Relaxed structures from a DFT study of a free-standing (011) film of 8 cation layers cut from monoclinic (P21/c) ZrO2; 2×1 cell, bare

They can include metastable forms, forms that only their symmetry keeps from distorting, and reference structures, such as a clean host or a free molecule. Many lattices were held, and may come from another functional. Learned potentials proposed many of the starting structures, and made any amorphous part.

A film (64 O and 32 Zr atoms), relaxed in r2SCAN+rVV10:
96
Lattice="10.2594 0 0 0.84 7.3948 0 0 0 27.4" pbc="T T F"
O 3.469 0.108 6.991
O 8.598 0.108 6.991
O 0.843 2.802 7.099
O 5.973 2.802 7.099
O 1.641 6.337 7.269
O 6.771 6.337 7.269
Zr 2.148 4.339 7.52
Zr 7.278 4.339 7.52
Zr 1.796 0.882 7.587
Zr 6.926 0.882 7.587
O 4.069 4.809 7.971
O 9.199 4.809 7.971
O 2.97 2.511 8.296
O 8.1 2.511 8.296
Zr 5.08 6.548 8.607
Zr 10.209 6.548 8.607
O 0.196 1.027 9.062
O 5.325 1.027 9.062
Zr 4.73 3.044 9.072
Zr 9.86 3.044 9.072
O 1.158 4.61 9.216
O 6.288 4.61 9.216
O 3.335 7.359 9.364
O 8.465 7.359 9.364
O 3.579 3.795 10.654
O 8.709 3.795 10.654
O 5.768 6.52 10.819
O 10.898 6.519 10.819
Zr 1.347 0.639 10.944
Zr 6.477 0.639 10.944
O 0.73 2.696 10.963
O 5.86 2.696 10.963
Zr 1.803 4.667 11.28
Zr 6.933 4.667 11.28
O 3.138 1.22 11.805
O 8.267 1.22 11.805
O 2.924 6.248 11.923
O 8.054 6.248 11.924
Zr 4.273 2.805 12.463
Zr 9.403 2.805 12.463
O 5.348 4.752 12.755
O 10.478 4.752 12.755
Zr 4.715 6.808 12.753
Zr 9.845 6.808 12.753
O 0.303 0.929 12.88
O 5.433 0.929 12.88
O 2.514 3.694 13.044
O 7.644 3.694 13.044
O 2.72 0.079 14.356
O 7.85 0.08 14.356
O 4.931 2.844 14.52
O 10.06 2.844 14.52
Zr 1.358 4.36 14.647
Zr 6.488 4.36 14.647
O 5.855 6.416 14.644
O 10.985 6.416 14.645
Zr 0.96 0.968 14.936
Zr 6.09 0.968 14.936
O 3.149 4.919 15.476
O 8.279 4.919 15.476
O 2.096 2.553 15.594
O 7.226 2.553 15.594
Zr 4.27 6.501 16.12
Zr 9.4 6.501 16.12
O 4.504 1.076 16.437
O 9.633 1.076 16.437
Zr 3.886 3.133 16.456
Zr 9.016 3.133 16.456
O 5.435 4.647 16.581
O 10.565 4.647 16.581
O 2.494 7.373 16.745
O 7.624 7.373 16.745
O 2.737 3.807 18.036
O 7.867 3.807 18.036
O 4.915 6.557 18.183
O 10.045 6.557 18.183
Zr 0.503 0.727 18.327
Zr 5.633 0.727 18.327
O 5.037 2.744 18.338
O 10.167 2.744 18.338
Zr 0.993 4.618 18.793
Zr 6.123 4.618 18.793
O 2.263 1.26 19.103
O 7.393 1.26 19.103
O 2.004 6.357 19.429
O 7.134 6.357 19.429
Zr 3.437 2.889 19.813
Zr 8.566 2.889 19.813
Zr 3.925 6.828 19.88
Zr 9.055 6.828 19.88
O 4.431 4.83 20.13
O 9.561 4.83 20.13
O 4.39 0.97 20.302
O 9.519 0.97 20.302
O 1.764 3.663 20.409
O 6.894 3.663 20.409
